Relaxed crystal structures

Y2Ir6B (Fm-3m), relaxed in r2SCAN:
{"group": "Fm-3m", "cell": {"a": 8.203}, "sites": [["Y", "8c", 0.25, 0.25, 0.25], ["Ir", "24e", 0.2586, 0, 0], ["B", "4a", 0, 0, 0]]}

Y2Ir6Si (Fm-3m), relaxed in r2SCAN:
{"group": "Fm-3m", "cell": {"a": 8.438}, "sites": [["Y", "8c", 0.25, 0.25, 0.25], ["Ir", "24e", 0.2716, 0, 0], ["Si", "4a", 0, 0, 0]]}

Y2Ir6Be (Fm-3m), relaxed in r2SCAN:
{"group": "Fm-3m", "cell": {"a": 8.261}, "sites": [["Y", "8c", 0.25, 0.25, 0.25], ["Ir", "24e", 0.2642, 0, 0], ["Be", "4a", 0, 0, 0]]}

YIr3B (Pm-3m), relaxed in r2SCAN:
{"group": "Pm-3m", "cell": {"a": 4.199}, "sites": [["Y", "1a", 0, 0, 0], ["Ir", "3c", 0, 0.5, 0.5], ["B", "1b", 0.5, 0.5, 0.5]]}

Y2Ir5B2 (R-3m), relaxed in r2SCAN:
{"group": "R-3m", "cell": {"a": 5.433, "c": 31.605}, "sites": [["Y", "6c", 0, 0, 0.0497], ["Y", "6c", 0, 0, 0.1517], ["Ir", "3b", 0, 0, 0.5], ["Ir", "9e", 0.5, 0, 0], ["Ir", "18h", 0.4976, 0.5024, 0.0963], ["B", "6c", 0, 0, 0.2837], ["B", "6c", 0, 0, 0.3825]]}

Y8Ir24B5 (Pm-3m), relaxed in r2SCAN:
{"group": "Pm-3m", "cell": {"a": 8.254}, "sites": [["Y", "8g", 0.2481, 0.2481, 0.2481], ["Ir", "6e", 0.2584, 0, 0], ["Ir", "6f", 0.2497, 0.5, 0.5], ["Ir", "12h", 0.2413, 0.5, 0], ["B", "1a", 0, 0, 0], ["B", "3c", 0, 0.5, 0.5], ["B", "1b", 0.5, 0.5, 0.5]]}

YScIr2 (Fm-3m), relaxed in r2SCAN:
{"group": "Fm-3m", "cell": {"a": 6.638}, "sites": [["Y", "4a", 0, 0, 0], ["Sc", "4b", 0.5, 0.5, 0.5], ["Ir", "8c", 0.25, 0.25, 0.25]]}
